Relaxed structures from a DFT study of acac adsorbed on Ni/Si-terminated NiSi(111)

They can include metastable forms and reference structures, such as a clean host or a free molecule. Learned potentials proposed many of the starting structures, and made any amorphous part.

A slab (C5H7Ni42O2Si48), relaxed in rev-vdW-DF2 with the first 51 atoms held:
104
Lattice="12.2077 0 0 -3.6401 9.4845 0 0 0 25" pbc="T T F"
Si 10.925 0.632 6
Si 5.643 3.794 6
Si 0.36 6.955 6
Ni 10.224 2.833 6.214
Ni 4.942 5.995 6.214
Ni -0.341 9.156 6.214
Si 5.426 0.475 6.349
Si 0.144 3.637 6.349
Si 7.069 6.798 6.349
Si 1.746 1.488 6.425
Si 8.671 4.65 6.425
Si 3.389 7.811 6.425
Ni 3.874 2.291 6.56
Ni -1.409 5.453 6.56
Ni 5.516 8.614 6.56
Si 8.455 1.331 6.774
Si 3.172 4.492 6.774
Si -2.11 7.654 6.774
Ni 6.365 2.25 7.511
Ni 1.083 5.412 7.511
Ni 8.008 8.573 7.511
Ni -0.119 1.743 7.78
Ni 6.806 4.905 7.78
Ni 1.523 8.066 7.78
Si 9.998 2.662 8.517
Si 4.716 5.824 8.517
Si -0.567 8.985 8.517
Ni 2.372 1.702 8.731
Ni 9.297 4.863 8.731
Ni 4.015 8.025 8.731
Si 6.102 0.357 8.942
Si 4.499 2.505 8.866
Si 0.82 3.518 8.942
Si -0.783 5.667 8.866
Si 7.745 6.68 8.942
Si 6.142 8.828 8.866
Ni 8.229 1.16 9.077
Ni 2.947 4.321 9.077
Ni -2.336 7.483 9.077
Si 0.603 0.2 9.291
Si 7.528 3.361 9.291
Si 2.246 6.522 9.291
Ni 10.721 1.119 10.028
Ni 5.438 4.28 10.028
Ni 0.156 7.441 10.028
Ni 4.236 0.612 10.296
Ni -1.046 3.773 10.296
Ni 5.879 6.934 10.296
Si 2.147 1.531 11.033
Si 9.072 4.692 11.033
Si 3.789 7.854 11.033
Ni 6.71 0.563 11.242
Ni 1.446 3.72 11.237
Ni 8.37 6.892 11.208
Si 8.861 1.343 11.413
Si 5.177 2.39 11.444
Si 3.588 4.527 11.405
Si -0.109 5.531 11.437
Si -1.714 7.697 11.398
Ni 2.04 6.314 11.543
Si 6.826 8.691 11.5
Ni 0.397 0.018 11.582
Ni 7.318 3.177 11.57
Si -0.332 2.228 11.785
Si 6.622 5.399 11.795
Si 1.332 8.533 11.832
Ni 9.758 3.141 12.549
Ni 4.498 6.32 12.544
Ni -0.855 9.447 12.684
Ni 3.274 2.66 12.821
Ni -1.986 5.753 12.816
Ni 4.93 8.949 12.854
Si 6.548 0.349 13.617
Ni 5.744 2.589 13.642
Si 1.255 3.413 13.642
Ni 0.488 5.666 13.638
Si 8.223 6.658 13.601
Ni 7.415 8.905 13.717
Si 7.871 3.278 13.945
Si 2.596 6.406 13.908
Si -1.008 7.448 13.942
Si 9.467 1.25 14.039
Ni -0.572 1.941 13.977
Si 4.227 4.426 14.013
Ni 6.426 5.071 13.985
Si 0.949 0.297 14.14
Ni 1.17 8.249 14.084
Si 4.159 1.075 14.194
Si -1.093 4.133 14.237
Si 5.881 7.28 14.231
C -1.426 8.073 15.743
O -2.128 9.327 15.668
O 3.994 1.091 15.882
C 0.015 8.21 16.191
H 8.99 6.993 16.286
C 0.781 9.346 16.332
H 6.462 0.478 16.614
H -1.705 6.143 16.706
C -2.191 7.13 16.656
H 0.421 7.307 16.654
C 2.036 9.4 17.144
H 2.406 8.398 17.392
H -2.243 7.553 17.673
H 5.465 0.463 18.078

A slab (C5H7Ni42O2Si48), relaxed in rev-vdW-DF2 with the first 51 atoms held:
104
Lattice="12.2077 0 0 -3.6401 9.4845 0 0 0 25" pbc="T T F"
Si 10.925 0.632 6
Si 5.643 3.794 6
Si 0.36 6.955 6
Ni 10.224 2.833 6.214
Ni 4.942 5.995 6.214
Ni -0.341 9.156 6.214
Si 5.426 0.475 6.349
Si 0.144 3.637 6.349
Si 7.069 6.798 6.349
Si 1.746 1.488 6.425
Si 8.671 4.65 6.425
Si 3.389 7.811 6.425
Ni 3.874 2.291 6.56
Ni -1.409 5.453 6.56
Ni 5.516 8.614 6.56
Si 8.455 1.331 6.774
Si 3.172 4.492 6.774
Si -2.11 7.654 6.774
Ni 6.365 2.25 7.511
Ni 1.083 5.412 7.511
Ni 8.008 8.573 7.511
Ni -0.119 1.743 7.78
Ni 6.806 4.905 7.78
Ni 1.523 8.066 7.78
Si 9.998 2.662 8.517
Si 4.716 5.824 8.517
Si -0.567 8.985 8.517
Ni 2.372 1.702 8.731
Ni 9.297 4.863 8.731
Ni 4.015 8.025 8.731
Si 6.102 0.357 8.942
Si 4.499 2.505 8.866
Si 0.82 3.518 8.942
Si -0.783 5.667 8.866
Si 7.745 6.68 8.942
Si 6.142 8.828 8.866
Ni 8.229 1.16 9.077
Ni 2.947 4.321 9.077
Ni -2.336 7.483 9.077
Si 0.603 0.2 9.291
Si 7.528 3.361 9.291
Si 2.246 6.522 9.291
Ni 10.721 1.119 10.028
Ni 5.438 4.28 10.028
Ni 0.156 7.441 10.028
Ni 4.236 0.612 10.296
Ni -1.046 3.773 10.296
Ni 5.879 6.934 10.296
Si 2.147 1.531 11.033
Si 9.072 4.692 11.033
Si 3.789 7.854 11.033
Ni 6.729 0.547 11.24
Ni 1.411 3.731 11.258
Ni 8.363 6.897 11.251
Si 8.872 1.333 11.427
Si 5.181 2.371 11.445
Si 3.564 4.488 11.427
Si -1.701 7.655 11.414
Si -0.102 5.537 11.464
Ni 2.043 6.314 11.543
Si 6.818 8.701 11.474
Ni 7.331 3.158 11.572
Ni -3.255 9.477 11.589
Si 6.649 5.382 11.727
Si -0.297 2.207 11.784
Si 1.306 8.54 11.776
Ni 9.816 3.12 12.544
Ni -0.816 9.451 12.526
Ni 4.446 6.259 12.645
Ni 3.287 2.605 12.807
Ni -1.974 5.772 12.848
Ni 4.935 8.911 12.857
Si 6.533 0.224 13.62
Ni 5.786 2.458 13.656
Ni 0.515 5.76 13.658
Si 8.2 6.551 13.667
Ni 7.361 8.776 13.718
Si 7.914 3.097 13.946
Ni 6.524 4.919 13.865
Si 2.58 6.707 13.9
Si 0.932 0.002 13.957
Si 9.566 1.196 14.025
Ni -0.428 1.836 13.993
Si 4.344 4.266 13.992
Ni 1.029 8.296 13.97
Si 1.487 3.372 14.094
Si -0.897 4.06 14.066
Si -1.102 7.559 14.05
Si 4.156 0.984 14.204
Si 5.824 7.158 14.224
O 2.123 3.781 15.632
C 3.364 4.509 15.688
O 5.215 7.05 15.842
C 3.045 5.986 15.939
C 3.932 7.032 16.221
H 2.065 6.114 16.414
H 3.901 9.156 16.494
H 4.412 2.883 16.672
C 4.177 3.942 16.855
H 5.12 4.494 16.977
C 3.492 8.249 16.966
H 2.398 8.319 17.024
H 3.586 4.014 17.782
H 3.898 8.203 17.992

A slab (C5H7Ni42O2Si48), relaxed in rev-vdW-DF2 with the first 51 atoms held:
104
Lattice="12.2077 0 0 -3.6401 9.4845 0 0 0 25" pbc="T T F"
Si 10.925 0.632 6
Si 5.643 3.794 6
Si 0.36 6.955 6
Ni 10.224 2.833 6.214
Ni 4.942 5.995 6.214
Ni -0.341 9.156 6.214
Si 5.426 0.475 6.349
Si 0.144 3.637 6.349
Si 7.069 6.798 6.349
Si 1.746 1.488 6.425
Si 8.671 4.65 6.425
Si 3.389 7.811 6.425
Ni 3.874 2.291 6.56
Ni -1.409 5.453 6.56
Ni 5.516 8.614 6.56
Si 8.455 1.331 6.774
Si 3.172 4.492 6.774
Si -2.11 7.654 6.774
Ni 6.365 2.25 7.511
Ni 1.083 5.412 7.511
Ni 8.008 8.573 7.511
Ni -0.119 1.743 7.78
Ni 6.806 4.905 7.78
Ni 1.523 8.066 7.78
Si 9.998 2.662 8.517
Si 4.716 5.824 8.517
Si -0.567 8.985 8.517
Ni 2.372 1.702 8.731
Ni 9.297 4.863 8.731
Ni 4.015 8.025 8.731
Si 6.102 0.357 8.942
Si 4.499 2.505 8.866
Si 0.82 3.518 8.942
Si -0.783 5.667 8.866
Si 7.745 6.68 8.942
Si 6.142 8.828 8.866
Ni 8.229 1.16 9.077
Ni 2.947 4.321 9.077
Ni -2.336 7.483 9.077
Si 0.603 0.2 9.291
Si 7.528 3.361 9.291
Si 2.246 6.522 9.291
Ni 10.721 1.119 10.028
Ni 5.438 4.28 10.028
Ni 0.156 7.441 10.028
Ni 4.236 0.612 10.296
Ni -1.046 3.773 10.296
Ni 5.879 6.934 10.296
Si 2.147 1.531 11.033
Si 9.072 4.692 11.033
Si 3.789 7.854 11.033
Ni 6.713 0.571 11.246
Ni 1.447 3.723 11.231
Ni 8.364 6.892 11.22
Si 8.86 1.332 11.416
Si 3.59 4.519 11.413
Si -0.11 5.538 11.428
Si -1.722 7.683 11.396
Si 5.175 2.378 11.476
Si 6.837 8.691 11.534
Ni 0.406 0.015 11.572
Ni 7.305 3.172 11.584
Ni 2.046 6.324 11.553
Si -0.338 2.224 11.773
Si 6.628 5.398 11.794
Si 1.352 8.545 11.765
Ni 9.738 3.137 12.54
Ni 4.513 6.313 12.552
Ni -0.856 9.407 12.669
Ni 3.271 2.613 12.822
Ni -1.98 5.772 12.819
Ni 4.943 8.942 12.879
Si 1.25 3.403 13.604
Ni 0.511 5.633 13.611
Si 8.258 6.648 13.644
Si 6.525 0.302 13.655
Ni 5.706 2.525 13.709
Ni 7.505 8.916 13.767
Si 2.609 6.342 13.937
Ni 1.193 8.162 13.932
Ni -0.609 1.961 13.951
Si 7.842 3.228 13.951
Si 4.242 4.397 13.998
Ni 6.443 5.054 13.983
Si -0.981 7.386 14.035
Si 1.065 0.479 14.14
Si 9.459 1.243 14.052
Si 4.12 0.96 14.245
Si -1.103 4.136 14.206
Si 5.933 7.283 14.216
O 1.776 0.637 15.655
O -1.419 7.402 15.676
C 3.171 0.78 15.963
H 2.945 2.902 16.356
C -0.407 7.766 16.543
C 0.071 9.029 16.626
H 0.478 5.829 16.729
C 3.329 2.003 16.861
H 4.388 2.172 17.109
H 0.896 9.195 17.324
C 0.075 6.627 17.377
H 2.761 1.855 17.794
H -0.772 6.192 17.931
H 0.848 6.942 18.088

A slab (C5H7Ni42O2Si48), relaxed in rev-vdW-DF2 with the first 51 atoms held:
104
Lattice="12.2077 0 0 -3.6401 9.4845 0 0 0 25" pbc="T T F"
Si 10.925 0.632 6
Si 5.643 3.794 6
Si 0.36 6.955 6
Ni 10.224 2.833 6.214
Ni 4.942 5.995 6.214
Ni -0.341 9.156 6.214
Si 5.426 0.475 6.349
Si 0.144 3.637 6.349
Si 7.069 6.798 6.349
Si 1.746 1.488 6.425
Si 8.671 4.65 6.425
Si 3.389 7.811 6.425
Ni 3.874 2.291 6.56
Ni -1.409 5.453 6.56
Ni 5.516 8.614 6.56
Si 8.455 1.331 6.774
Si 3.172 4.492 6.774
Si -2.11 7.654 6.774
Ni 6.365 2.25 7.511
Ni 1.083 5.412 7.511
Ni 8.008 8.573 7.511
Ni -0.119 1.743 7.78
Ni 6.806 4.905 7.78
Ni 1.523 8.066 7.78
Si 9.998 2.662 8.517
Si 4.716 5.824 8.517
Si -0.567 8.985 8.517
Ni 2.372 1.702 8.731
Ni 9.297 4.863 8.731
Ni 4.015 8.025 8.731
Si 6.102 0.357 8.942
Si 4.499 2.505 8.866
Si 0.82 3.518 8.942
Si -0.783 5.667 8.866
Si 7.745 6.68 8.942
Si 6.142 8.828 8.866
Ni 8.229 1.16 9.077
Ni 2.947 4.321 9.077
Ni -2.336 7.483 9.077
Si 0.603 0.2 9.291
Si 7.528 3.361 9.291
Si 2.246 6.522 9.291
Ni 10.721 1.119 10.028
Ni 5.438 4.28 10.028
Ni 0.156 7.441 10.028
Ni 4.236 0.612 10.296
Ni -1.046 3.773 10.296
Ni 5.879 6.934 10.296
Si 2.147 1.531 11.033
Si 9.072 4.692 11.033
Si 3.789 7.854 11.033
Ni 6.726 0.557 11.218
Ni 1.443 3.737 11.243
Ni 8.34 6.878 11.266
Si 8.85 1.306 11.414
Si 3.587 4.502 11.42
Si -1.719 7.656 11.41
Si 5.181 2.358 11.492
Si -0.107 5.542 11.47
Si 6.818 8.685 11.486
Ni 7.326 3.152 11.577
Ni 2.024 6.326 11.587
Ni -3.244 9.482 11.58
Si -0.267 2.221 11.726
Si 6.585 5.377 11.766
Si 1.352 8.555 11.788
Ni 4.463 6.298 12.548
Ni -0.762 9.452 12.519
Ni 9.762 3.062 12.555
Ni -2.028 5.748 12.81
Ni 3.297 2.61 12.852
Ni 4.966 8.944 12.901
Si 6.59 0.303 13.646
Ni 5.78 2.546 13.703
Si 1.269 3.471 13.66
Ni 0.406 5.662 13.722
Ni 7.451 8.756 13.711
Ni -0.359 1.804 13.882
Si 7.887 3.534 13.932
Ni 6.291 5.072 13.936
Si 9.689 1.136 14.037
Si 2.551 6.354 13.952
Si 8.278 6.375 14.017
Si -1.025 7.543 13.961
Ni 1.163 8.18 13.973
Si -2.64 9.435 13.951
Si 4.155 4.389 14.065
Si 4.252 0.915 14.209
Si -1.167 4.062 14.196
Si 5.879 7.238 14.194
O 9.163 1.723 15.535
C 8.736 3.096 15.647
O 8.879 6.18 15.78
C 9.976 4.007 15.917
C 9.725 5.382 16.331
H 6.909 2.486 16.625
H 10.625 3.513 16.66
C 7.757 3.16 16.813
H 7.363 4.179 16.94
H -0.619 5.721 17.32
C -1.687 5.951 17.461
H -1.828 7.036 17.529
H 8.26 2.842 17.742
H -1.994 5.477 18.408
